Relaxed structures: amorphous SiO2/HfO2 with an oxide layer of 50% Sr and 50% Tc

Each slab has the added oxide between SiO2 below and HfO2 above. Learned potentials melted, quenched and relaxed it. DFT then relaxed only its middle, for up to 12 steps.

A slab (Hf24O114Si24Sr4Tc4), relaxed in r2SCAN:
170
Lattice="10.5 0 0 0 10.5 0 0 0 31" pbc="T T F"
O 3.506 0.895 5.279
O 6.03 0.002 5.406
O 0.724 1.404 5.429
O 8.492 1.073 5.507
O 3.828 8.836 5.718
Si 4.524 10.298 5.942
Si 2.151 1.126 6.162
Si 9.848 1.529 6.287
O 7.426 4.479 6.335
O 1.508 7.546 6.28
Si 7.138 0.727 6.352
O 4.62 3.964 6.391
O 1.972 4.996 6.488
O 9.909 5.659 6.57
O 9.697 3.078 6.693
Si 2.565 8.672 6.762
O 6.497 2.115 6.923
O 1.912 10.171 6.884
Si 6.124 3.7 6.994
Si 8.919 4.444 7.041
Si 0.924 6.165 6.954
O 2.488 2.455 7.058
Si 3.104 3.962 7.059
O 7.571 10.186 7.536
O 4.598 0.019 7.58
O 9.974 0.565 7.6
O 3.237 8.404 8.237
Si 8.942 10.105 8.418
O 6.092 4.233 8.538
O 3.309 4.565 8.524
O 0.801 6.593 8.523
O 8.658 4.427 8.66
O 9.435 8.549 8.652
Si 4.135 9.627 8.865
Si 0.172 7.766 9.504
Si 7.342 4.221 9.579
O 5.519 9.182 9.59
O 8.641 0.266 9.874
O 3.306 10.417 10.038
Si 3.469 4.365 10.06
O 1.165 8.829 10.05
O 3.605 2.794 10.448
O 7.171 2.805 10.366
O 2.168 4.975 10.81
O 4.734 5.022 10.836
O 7.453 5.332 10.767
O 10.099 6.896 10.845
Si 5.8 8.914 11.155
O 5.396 7.406 11.413
Si 8.424 10.364 11.411
O 7.351 9.138 11.537
Si 3.224 10.201 11.641
Si 6.987 2.462 11.94
Si 3.838 2.542 12.019
Si 4.911 6.067 12.07
O 4.734 9.746 12.067
O 9.847 10.058 12.082
O 7.699 1.065 12.235
O 3.094 1.163 12.415
O 5.406 2.469 12.39
Si 2.296 5.084 12.416
Si 7.557 5.185 12.385
Si 10.205 6.606 12.415
O 2.042 9.42 12.4
O 7.75 3.624 12.778
O 3.469 6.143 12.821
O 2.903 3.604 12.91
O 0.824 5.48 12.92
O 6.123 5.607 13.047
O 8.775 6.053 12.968
Si 0.526 9.447 13.013
O 0.064 7.901 13.343
O 0.565 10.211 14.421
Sr 2.082 1.608 14.695
O 4.654 8.151 14.97
O 9.112 2.414 15.127
O 2.159 6.482 15.411
O 4.099 3.19 15.648
O 6.508 1.826 15.693
O 1.344 3.787 15.702
O 7.248 8.477 15.766
O 3.979 0.683 16.093
O 10.036 5.906 16.068
Tc 5.754 7.811 16.179
Sr 10.251 8.653 16.168
Tc 1.186 5.399 16.255
O 5.962 6.12 16.35
Tc 9.375 1.616 16.584
Tc 5.119 2.168 16.564
O 8.62 0.089 16.694
O 0.539 1.313 16.711
O 1.925 9.057 17.35
Sr 7.921 5.056 17.481
O 5.693 3.454 17.76
O 5.12 8.455 17.755
Hf 3.296 10.319 17.802
O 8.853 2.691 17.907
O 1.591 5.525 17.928
O 8.799 7.181 18.176
O 4.994 1.219 18.29
O 2.361 1.366 18.491
Sr 1.849 7.67 19.373
Hf 5.513 2.644 19.712
O 3.66 9.421 19.679
O 10.448 1.235 19.822
O 0.067 3.82 19.82
O 7.279 3.983 19.762
O 7.048 9.261 19.794
O 7.179 1.455 19.868
Hf 1.66 2.455 19.94
O 3.538 3.498 19.906
Hf 8.618 7.897 19.942
Hf 5.306 8.096 19.933
O 10.348 8.944 19.865
Hf 8.886 2.459 20.18
O 4.101 6.539 20.212
O 6.749 6.744 20.328
O 9.093 6.244 21.1
O 5.1 1.129 21.213
O 1.721 6.113 21.158
Hf 3.45 4.972 21.291
Hf 0.041 10.274 21.323
Hf 7.061 0.038 21.362
O 1.935 1.079 21.355
Hf 0.152 5.028 21.424
Hf 7.247 5.133 21.368
Hf 3.491 10.359 21.471
O 8.823 1.063 21.693
O 5.4 4.116 21.698
O 5.272 9.008 21.796
O 1.794 3.683 21.862
O 8.816 3.762 21.862
O 1.815 9.096 21.864
O 8.718 9.068 21.869
O 0.064 4.959 23.494
O 3.549 4.959 23.494
O 7.054 4.958 23.49
O 0.063 10.21 23.498
O 3.558 10.208 23.502
O 7.061 10.209 23.503
O 0.063 2.432 23.696
O 3.561 2.432 23.694
O 7.065 2.433 23.692
O 0.057 7.684 23.689
O 3.556 7.683 23.695
O 7.058 7.683 23.686
Hf 1.811 3.55 23.982
Hf 5.311 3.548 23.976
Hf 8.814 3.547 23.979
Hf 1.807 8.8 23.982
Hf 5.308 8.8 23.986
Hf 8.809 8.8 23.982
Hf 0.063 0.961 25.086
Hf 3.562 0.963 25.085
Hf 7.064 0.966 25.085
Hf 0.057 6.214 25.079
Hf 3.554 6.21 25.079
Hf 7.056 6.213 25.075
O 5.304 4.919 25.445
O 8.807 4.922 25.446
O 1.814 2.112 25.512
O 5.315 2.112 25.505
O 8.812 2.113 25.512
O 1.808 4.92 25.456
O 1.803 7.363 25.509
O 5.309 7.36 25.507
O 8.804 7.362 25.506
O 1.81 10.169 25.457
O 5.311 10.17 25.458
O 8.816 10.17 25.455

A slab (Hf24O114Si24Sr4Tc4), relaxed in r2SCAN:
170
Lattice="10.5 0 0 0 10.5 0 0 0 31" pbc="T T F"
O 4.682 3.587 5.411
O 3.889 1.062 5.495
O 7.399 4.626 5.523
O 5.248 6.187 5.489
O 4.439 8.883 5.585
O 2.062 2.992 5.848
O 0.279 1.008 5.928
Si 5.783 4.693 5.907
Si 3.622 2.554 6.134
O 9.86 3.636 6.099
O 8.658 9.953 6.184
O 9.553 6.292 6.257
Si 5.192 7.603 6.283
Si 4.602 10.347 6.293
Si 0.587 2.57 6.42
Si 8.778 4.847 6.424
O 6.201 0.14 6.46
O 6.732 8.081 6.56
O 0.325 8.695 6.695
Si 10.162 10.208 6.725
Si 7.301 9.563 6.963
Si 10.303 7.266 7.349
O 5.727 4.439 7.499
O 4.367 7.405 7.654
O 3.867 2.398 7.754
O 4.069 10.345 7.838
O 0.714 2.523 8.036
O 8.222 4.952 7.97
O 1.017 6.368 7.965
O 10.142 0.188 8.279
O 9.318 7.638 8.593
O 7.586 9.566 8.566
Si 6.739 4.906 8.657
Si 4.22 1.172 8.78
Si 10.347 1.604 9.047
Si 4.479 6.776 9.127
O 8.903 2.297 9.261
O 3.224 5.773 9.337
O 5.978 6.177 9.291
O 5.684 1.449 9.402
Si 1.611 6.018 9.451
Si 8.518 8.651 9.573
O 6.841 3.867 9.869
O 3.22 0.94 10.037
O 0.9 4.704 10.137
O 4.426 8 10.183
O 0.592 1.49 10.447
Si 8.09 3.041 10.438
O 1.342 7.253 10.462
O 9.418 9.598 10.551
O 7.781 7.677 10.678
Si 6.073 1.119 10.95
O 6.117 9.996 10.998
O 9.015 4.095 11.225
O 7.439 1.863 11.368
Si 4.981 8.874 11.397
Si 0.056 4.501 11.531
Si 3.469 0.754 11.641
O 4.851 1.571 11.941
Si 0.706 1.641 12.046
O 3.739 9.698 12.025
Si 1.206 7.169 12.104
Si 9.726 9.567 12.156
Si 7.443 7.811 12.264
O 0.565 3.215 12.412
O 0.172 5.878 12.357
O 5.83 7.975 12.446
O 2.209 1.245 12.489
O 0.413 8.542 12.522
O 10.135 0.57 12.654
O 2.565 6.947 12.866
O 8.349 9.026 12.87
O 7.732 6.464 13.167
O 5.57 4.833 13.618
Tc 6.645 5.768 14.536
Sr 3.444 6.269 14.858
O 5.968 7.257 15.034
O 0.671 2.026 15.062
O 1.091 7.149 15.283
O 7.888 5.004 15.461
O 10.322 9.626 15.802
O 0.387 4.568 16.147
O 5.34 5.126 16.131
Tc 0.857 2.945 16.448
Tc 0.817 8.372 16.43
O 6.591 10.102 16.452
O 2.501 2.946 16.902
O 2.283 9.045 16.895
O 4.199 0.718 17.305
Sr 8.959 0.129 17.634
O 10.271 2.301 17.684
Sr 8.994 5.407 17.671
Tc 5.76 0.287 17.778
O 10.418 7.675 17.782
O 6.915 1.682 17.887
O 3.604 6.773 17.938
Hf 5.299 5.742 17.958
O 6.956 6.803 18.038
O 5.8 9.37 18.839
Sr 3.318 2.541 19.322
O 5.515 4.143 19.27
O 1.307 3.829 19.593
O 8.648 3.791 19.604
O 8.749 9.037 19.588
O 1.339 1.113 19.689
O 5.353 1.236 19.701
O 1.59 8.916 19.699
O 8.655 1.24 19.792
O 1.488 6.419 19.797
O 8.803 6.482 19.827
Hf 3.167 7.553 19.809
Hf 7.093 7.704 19.931
Hf 6.964 2.58 20.012
O 5.181 6.776 19.965
Hf 10.387 2.535 20.115
Hf 10.438 7.806 20.17
O 3.688 9.247 20.895
O 3.476 4.079 21.217
Hf 1.719 10.403 21.187
Hf 5.141 0.013 21.327
Hf 1.637 5.019 21.254
Hf 8.662 5.1 21.338
Hf 5.123 5.174 21.285
O 6.829 9.282 21.289
Hf 8.653 10.373 21.299
O 6.85 3.992 21.482
O 10.337 3.939 21.631
O 10.397 9.261 21.562
O 3.388 1.149 21.733
O 6.946 1.335 21.726
O 7.021 6.545 21.691
O 3.308 6.552 21.675
O 10.372 1.265 21.762
O 10.384 6.507 21.782
O 1.655 0.115 23.394
O 5.156 0.115 23.398
O 8.65 0.117 23.394
O 1.645 5.365 23.397
O 5.144 5.365 23.397
O 8.639 5.367 23.4
O 1.648 2.644 23.587
O 5.149 2.643 23.594
O 8.648 2.647 23.591
O 1.649 7.894 23.591
O 5.151 7.894 23.593
O 8.65 7.895 23.592
Hf 3.398 1.53 23.877
Hf 6.899 1.53 23.88
Hf 10.398 1.532 23.873
Hf 3.399 6.781 23.878
Hf 6.898 6.78 23.881
Hf 10.398 6.781 23.88
Hf 1.645 4.116 24.98
Hf 5.145 4.118 24.983
Hf 8.645 4.117 24.984
Hf 1.652 9.368 24.979
Hf 5.153 9.368 24.984
Hf 8.652 9.368 24.981
O 10.401 0.164 25.346
O 3.403 0.166 25.355
O 6.904 0.164 25.357
O 3.393 2.973 25.403
O 6.897 2.97 25.408
O 10.398 2.969 25.404
O 3.394 5.415 25.355
O 6.889 5.412 25.358
O 10.391 5.412 25.354
O 3.401 8.224 25.403
O 6.903 8.22 25.409
O 10.402 8.222 25.407

A slab (Hf24O114Si24Sr4Tc4), relaxed in r2SCAN:
170
Lattice="10.5 0 0 0 10.5 0 0 0 31" pbc="T T F"
O 6.337 0.711 5.422
O 6.951 3.549 5.352
O 4.456 2.57 5.723
O 8.089 6.135 5.678
O 9.718 8.455 5.735
Si 6.037 2.273 5.864
O 7.079 8.586 5.904
O 1.895 8.942 5.886
O 0.237 0.528 6.029
Si 7.242 4.876 6.325
Si 8.378 7.651 6.27
Si 0.393 9.435 6.328
Si 6.135 9.835 6.344
O 2.039 2.406 6.359
O 3.613 6.975 6.414
O 4.548 9.423 6.394
O 5.799 5.492 6.718
Si 3.227 8.515 6.741
Si 0.662 1.818 6.935
O 9.952 2.892 6.85
Si 3.451 2.865 6.979
O 3.433 4.455 7.261
Si 4.321 5.8 7.284
O 6.229 2.314 7.461
O 8.01 4.345 7.669
O 6.647 10.227 7.841
O 8.595 7.397 7.857
O 0.296 9.447 7.941
Si 8.977 3.139 8.133
O 2.76 8.645 8.315
O 3.767 2.085 8.396
Si 6.831 1.205 8.462
O 0.946 1.65 8.546
O 8.358 1.677 8.564
O 4.397 6.359 8.781
Si 1.286 8.733 9.003
O 0.512 7.299 9.18
Si 9.359 7.337 9.298
O 9.864 3.43 9.471
O 6.02 1.495 9.809
Si 4.367 1.596 9.811
Si 0.349 2.226 9.948
O 8.916 8.828 9.981
O 8.832 6.089 10.144
O 3.832 0.144 10.182
Si 4.795 6.728 10.312
O 1.29 9.575 10.351
O 6.234 6.076 10.544
O 4.848 8.304 10.589
O 10.082 1.041 10.823
O 1.488 2.816 10.912
O 4.083 2.669 10.986
Si 7.633 5.497 11.101
O 3.699 6.077 11.349
Si 0.13 10.077 11.345
O 7.607 3.955 11.384
O 9.379 8.97 11.373
Si 4.504 9.696 11.383
Si 2.75 2.678 11.92
Sr 7.252 1.729 12.043
O 5.702 10.464 12.069
O 3.261 9.353 12.396
O 7.856 6.351 12.531
O 2.656 1.382 12.838
O 2.88 3.99 12.842
Si 3.143 5.585 12.769
O 0.732 10.137 12.826
O 1.681 6.226 13.123
Si 2.322 10.333 13.298
O 5.725 8.107 13.451
O 9.806 4.734 13.587
Si 8.658 5.9 13.838
O 4.197 5.883 14.001
Si 0.535 5.731 14.164
Tc 5.848 6.815 14.433
O 9.833 6.893 14.488
O 7.343 2.482 14.792
O 2.512 10.068 14.834
O 7.415 5.771 14.928
O 7.639 9 15.323
O 1.902 2.129 15.41
O 1.174 5.269 15.536
O 5.06 3.61 15.919
O 5.063 7.179 16.03
Tc 6.451 2.672 16.235
Sr 3.396 5.353 16.493
O 10.264 8.945 16.466
Sr 3.522 9.07 16.612
O 5.939 1.139 16.749
Tc 8.594 9.015 16.713
O 10.221 1.959 16.946
Tc 1.4 2.019 16.989
Sr 10.435 6.215 17.302
O 7.394 3.472 17.475
O 2.161 0.534 17.628
O 2.237 7.198 17.637
O 2.048 3.541 17.698
O 8.221 7.558 17.705
O 8.203 10.365 17.782
O 8.745 5.408 19.33
O 3.618 9.094 19.31
O 3.49 5.395 19.398
O 6.206 5.463 19.428
O 0.959 1.974 19.505
O 6.189 2.004 19.496
O 8.692 2.046 19.487
O 0.953 5.503 19.473
O 1.04 9.012 19.501
O 6.524 8.972 19.503
O 3.453 2.008 19.557
Hf 7.423 7.064 19.64
Hf 2.364 7.256 19.587
Hf 7.443 0.41 19.678
Hf 7.542 3.728 19.735
Hf 2.349 0.246 19.802
Hf 2.312 3.737 19.849
O 9.053 7.425 20.779
O 9.046 0.016 20.851
Hf 4.973 8.995 20.933
Hf 4.865 2.003 21.027
Hf 10.111 1.982 20.953
Hf 4.866 5.475 20.978
Hf 10.13 5.503 20.955
O 3.844 7.277 21.09
Hf 10.345 8.968 21.066
O 9.008 3.769 21.217
O 3.797 0.19 21.262
O 3.752 3.76 21.328
O 6.32 0.262 21.428
O 1.007 3.75 21.435
O 6.302 3.751 21.419
O 1.052 7.211 21.446
O 6.346 7.183 21.418
O 1.056 0.26 21.464
O 5.151 1.99 23.115
O 10.402 1.989 23.108
O 5.151 5.489 23.116
O 10.402 5.49 23.109
O 5.152 8.989 23.115
O 10.402 8.989 23.11
O 2.429 1.985 23.31
O 7.677 1.985 23.311
O 2.429 5.485 23.308
O 7.678 5.486 23.31
O 2.43 8.985 23.307
O 7.68 8.984 23.311
Hf 1.317 0.235 23.594
Hf 6.566 0.234 23.599
Hf 1.317 3.735 23.593
Hf 6.565 3.735 23.599
Hf 1.317 7.235 23.593
Hf 6.566 7.235 23.599
Hf 3.902 1.983 24.7
Hf 9.154 1.984 24.694
Hf 3.901 5.484 24.699
Hf 9.153 5.484 24.695
Hf 3.901 8.983 24.698
Hf 9.154 8.983 24.697
O 2.757 0.234 25.122
O 5.197 0.236 25.071
O 8.009 0.234 25.122
O 10.449 0.238 25.067
O 2.756 3.735 25.121
O 5.198 3.736 25.073
O 8.009 3.735 25.121
O 10.449 3.736 25.065
O 2.756 7.234 25.12
O 5.197 7.238 25.073
O 8.008 7.234 25.123
O 10.45 7.237 25.067

A slab (Hf24O114Si24Sr4Tc4), relaxed in r2SCAN:
170
Lattice="10.5 0 0 0 10.5 0 0 0 31" pbc="T T F"
O 7.549 8.555 5.317
O 9.002 6.321 5.498
O 10.416 8.448 5.454
O 5.518 10.246 5.661
O 6.22 2.295 5.848
Si 8.935 7.883 5.858
O 3.552 1.296 5.958
O 8.865 1.651 6.042
O 2.024 6.709 6.111
O 2.268 9.375 6.07
O 0.997 1.225 6.187
Si 5.123 1.172 6.339
O 8.237 4.099 6.308
O 0.493 4.634 6.257
Si 1.264 8.144 6.357
Si 6.49 9.203 6.396
Si 9.44 5.14 6.527
Si 2.34 0.419 6.593
Si 7.66 2.62 6.56
Si 10.136 1.412 7.012
Si 1.809 5.321 6.977
O 3.163 4.462 7.279
O 5.609 8.139 7.251
O 7.305 10.165 7.444
O 8.773 8.165 7.466
O 9.89 0.076 7.89
O 0.75 8.021 7.906
O 5.156 1.197 7.976
O 10.246 2.674 8.04
O 9.471 5.821 8.004
O 2.434 0.303 8.202
O 7.465 2.416 8.165
Si 8.641 9.618 8.168
O 1.423 5.681 8.53
O 5.323 3.706 8.677
Si 4.047 4.688 8.671
O 4.529 6.225 8.683
Si 0.167 6.698 8.703
Si 5.025 7.752 8.727
Si 6.013 2.256 8.873
O 3.753 8.69 9.144
Si 2.832 9.969 9.526
Si 10.313 2.833 9.636
O 8.431 9.432 9.74
O 6.263 7.837 9.792
O 3.291 4.321 10.047
O 1.343 2.549 10.119
O 10.328 7.144 10.187
O 9.93 4.286 10.289
O 6.167 1.771 10.405
O 9.309 1.786 10.354
O 1.449 9.71 10.377
O 3.733 0.413 10.491
Si 7.342 8.66 10.665
Si 2.35 3.475 11.018
O 6.518 9.78 11.459
Si 6.392 0.858 11.728
Si 9.828 7.353 11.701
O 3.091 7.496 11.681
O 8.261 7.79 11.679
O 1.454 4.453 11.949
Si 10.334 4.463 11.878
Si 1.009 9.894 11.936
Si 3.527 0.919 12.012
Si 9.286 1.669 11.976
O 3.133 2.474 12.005
O 10.359 0.494 12.3
O 7.767 1.336 12.45
O 0.322 8.46 12.419
O 9.873 5.906 12.459
O 9.725 3.124 12.606
O 4.681 5.424 12.593
O 5.038 0.878 12.691
O 2.386 10.444 12.69
Tc 3.836 6.816 13.054
O 4.925 7.997 13.73
O 2.608 6.427 14.206
O 3.353 1.848 15.118
Sr 4.936 10.005 15.14
O 6.91 1.27 15.495
Sr 0.957 7.709 15.636
O 6.602 6.154 15.68
O 8.059 3.685 15.896
O 9.659 9.088 16.193
O 3.038 9.152 16.194
O 4.872 3.736 16.481
Tc 7.823 2.182 16.611
Tc 3.869 2.391 16.65
O 9.176 6.269 16.671
O 9.456 1.59 16.794
Tc 7.529 6.24 17.077
O 4.841 1.047 17.236
O 2.544 2.821 17.648
Hf 9.546 10.126 17.71
O 7.518 0.003 17.919
O 7.022 7.683 17.937
O 1.3 7.699 17.984
O 7.031 2.553 18.137
Hf 2.699 9.186 18.092
O 1.096 0.065 18.24
O 7.07 5.034 18.255
O 4.033 7.943 18.955
Hf 6.048 0.528 19.222
O 3.926 10.46 19.334
Sr 0.958 3.985 19.378
O 9.849 5.809 19.534
O 9.833 9.178 19.549
O 4.978 2.321 19.674
O 4.826 5.403 19.723
Hf 5.724 7.288 19.712
O 10.242 1.919 19.768
Hf 0.574 7.406 19.846
Hf 6.126 3.896 19.873
O 5.994 9.227 20.187
Hf 0.772 0.2 20.287
O 1.995 6.13 20.418
O 1.927 8.918 20.417
O 7.436 1.131 20.56
O 7.327 6.697 20.806
O 7.782 3.876 20.884
O 2.605 3.656 21.024
Hf 3.846 9.368 21.082
Hf 8.984 2.193 21.3
Hf 3.537 5.432 21.336
Hf 8.942 5.618 21.308
Sr 8.146 9.163 21.299
O 2.368 0.702 21.363
Hf 3.786 2.102 21.366
O 4.607 7.393 21.599
O 10.088 7.303 21.749
O 4.947 0.429 21.847
O 9.986 0.412 21.834
O 5.076 3.869 21.783
O 10.133 3.916 21.788
O 8.958 2.154 23.443
O 8.959 5.647 23.443
O 8.962 9.146 23.443
O 3.706 2.151 23.453
O 3.707 5.648 23.452
O 3.711 9.148 23.451
O 0.986 2.142 23.645
O 6.233 2.147 23.648
O 0.986 5.642 23.647
O 6.235 5.645 23.648
O 0.988 9.143 23.642
O 6.236 9.145 23.644
Hf 5.123 0.395 23.937
Hf 10.376 0.392 23.927
Hf 5.121 3.897 23.938
Hf 10.372 3.893 23.93
Hf 5.124 7.396 23.936
Hf 10.375 7.392 23.928
Hf 2.456 2.142 25.037
Hf 7.711 2.146 25.03
Hf 2.458 5.642 25.037
Hf 7.712 5.644 25.032
Hf 2.458 9.142 25.034
Hf 7.712 9.144 25.029
O 3.754 0.395 25.408
O 9.006 0.398 25.397
O 3.751 3.897 25.411
O 9.004 3.898 25.404
O 3.753 7.394 25.408
O 9.006 7.394 25.399
O 1.311 0.39 25.458
O 6.566 0.395 25.458
O 1.31 3.89 25.46
O 6.564 3.895 25.461
O 1.311 7.394 25.458
O 6.565 7.397 25.459

A slab (Hf24O114Si24Sr4Tc4), relaxed in r2SCAN:
170
Lattice="10.5 0 0 0 10.5 0 0 0 31" pbc="T T F"
O 5.884 4.93 5.384
O 6.747 2.186 5.47
O 7.482 9.965 5.536
O 4.007 6.961 5.668
O 6.456 7.503 5.682
O 4.28 2.982 5.833
O 2.08 8.963 5.876
O 2.395 1.121 5.952
Si 5.82 3.424 6.04
O 1.711 3.65 6.036
O 1.597 6.34 6.005
Si 5.43 6.338 6.111
Si 7.099 0.85 6.336
Si 7.484 8.54 6.348
Si 2.645 7.499 6.358
O 8.898 7.745 6.394
Si 2.865 2.581 6.473
O 9.919 5.189 6.455
Si 1.023 4.974 6.647
Si 1.762 10.338 6.707
O 0.201 0.15 7.036
O 5.765 0.5 7.236
Si 9.241 6.435 7.285
O 8.332 1.097 7.356
O 6.34 3.605 7.58
O 5.428 6.012 7.726
O 7.07 8.876 7.896
O 7.943 5.783 7.976
O 2.886 7.628 7.962
O 3.097 2.569 8.072
Si 9.657 0.679 8.166
O 1.308 4.886 8.249
O 2.472 10.2 8.15
Si 6.574 5.019 8.363
O 10.321 6.966 8.406
Si 6.027 9.979 8.486
Si 3.154 8.936 8.884
O 10.076 2.051 8.961
O 4.735 9.194 9.014
O 9.372 9.95 9.24
Si 0.52 5.827 9.279
O 6.625 0.355 9.686
Si 3.155 2.56 9.705
O 6.497 4.939 9.943
O 9.791 5.088 10.018
O 4.399 1.631 10.226
O 1.786 1.943 10.339
O 3.459 4.024 10.328
O 1.426 6.531 10.38
O 2.811 8.754 10.441
Si 0.172 1.971 10.544
Si 5.888 1.31 10.761
Si 9.344 9.725 10.873
O 6.856 2.578 10.96
O 4.058 6.399 11.197
O 10.058 0.647 11.309
Si 6.745 4.144 11.32
O 10.3 8.467 11.354
O 7.845 9.353 11.513
O 10.334 3.207 11.568
Si 9.697 4.705 11.582
Si 3.584 7.879 11.591
Si 3.857 4.853 11.694
Si 0.802 7.24 11.7
O 8.133 4.623 12.015
O 5 8.602 12.025
O 5.88 0.502 12.17
O 5.404 4.364 12.204
Si 6.392 9.47 12.338
O 10.496 5.936 12.399
O 2.175 7.672 12.539
O 2.947 4.641 12.955
O 8.195 6.825 13.785
O 6.719 9.083 13.889
O 9.129 0.338 14.272
Sr 4.395 3.539 14.682
Sr 1.599 6.39 14.784
O 5.785 6.422 14.848
Tc 7.08 7.503 14.834
O 0.142 8.595 14.915
O 4.286 0.656 15.274
O 2.975 8.698 15.306
O 1.163 0.749 15.389
Tc 10.267 10.217 15.36
O 6.768 3.045 15.542
O 3.145 5 15.826
Tc 4.065 9.7 16.144
O 5.526 8.847 16.226
O 7.866 7.556 16.332
O 6.879 0.718 16.983
O 0.795 5.913 17.034
O 9.659 10.325 16.963
Tc 7.047 2.388 17.114
O 8.686 2.846 17.631
Hf 2.487 5.168 17.637
Sr 0.817 1.99 17.677
O 3.473 10.087 17.748
O 2.93 3.165 17.987
O 5.799 3.022 18.079
O 3.657 6.678 18.147
Sr 9.415 6.548 18.613
O 0.198 4.126 19.313
O 10.132 8.721 19.52
O 10.063 1.283 19.625
O 7.887 4.746 19.638
O 7.514 8.6 19.558
O 2.127 1.292 19.652
O 7.569 1.442 19.691
O 2.179 8.386 19.729
Hf 3.523 2.893 19.893
O 2.765 4.925 19.898
Hf 3.282 10.082 19.917
Hf 9.019 3.099 19.95
Hf 8.82 10.116 20.026
Hf 3.587 6.895 20.076
O 4.652 1.071 20.218
O 4.64 8.754 20.545
O 5.428 6.375 20.63
O 5.265 3.421 20.864
O 10.436 6.445 20.931
Hf 1.043 4.799 21.134
Hf 6.493 8.192 21.139
Hf 6.32 1.569 21.205
Hf 6.67 4.922 21.18
Hf 0.745 8.277 21.17
Hf 0.844 1.319 21.297
O 2.375 2.99 21.618
O 10.293 3.104 21.563
O 10.136 10.115 21.612
O 7.338 10.154 21.641
O 7.679 3.095 21.706
O 2.34 6.654 21.731
O 2.281 10.171 21.68
O 7.659 6.635 21.775
O 1.157 1.374 23.35
O 1.155 8.36 23.349
O 6.406 8.361 23.347
O 6.408 1.371 23.352
O 1.153 4.861 23.36
O 6.404 4.861 23.354
O 3.682 1.364 23.541
O 8.932 1.367 23.548
O 3.678 8.358 23.538
O 8.929 8.365 23.545
O 3.678 4.86 23.554
O 8.929 4.864 23.557
Hf 2.562 3.111 23.84
Hf 7.814 3.115 23.842
Hf 2.561 6.608 23.839
Hf 7.814 6.613 23.836
Hf 2.566 10.111 23.827
Hf 7.816 10.116 23.835
Hf 5.148 1.361 24.931
Hf 10.401 1.365 24.934
Hf 5.149 4.859 24.937
Hf 10.397 4.863 24.943
Hf 5.146 8.358 24.926
Hf 10.398 8.364 24.932
O 1.19 3.111 25.314
O 6.438 3.113 25.311
O 1.188 6.616 25.311
O 6.437 6.612 25.303
O 1.189 10.116 25.294
O 6.437 10.112 25.299
O 3.998 3.107 25.366
O 9.25 3.114 25.37
O 3.999 6.614 25.363
O 9.248 6.619 25.365
O 3.999 10.109 25.352
O 9.25 10.114 25.363
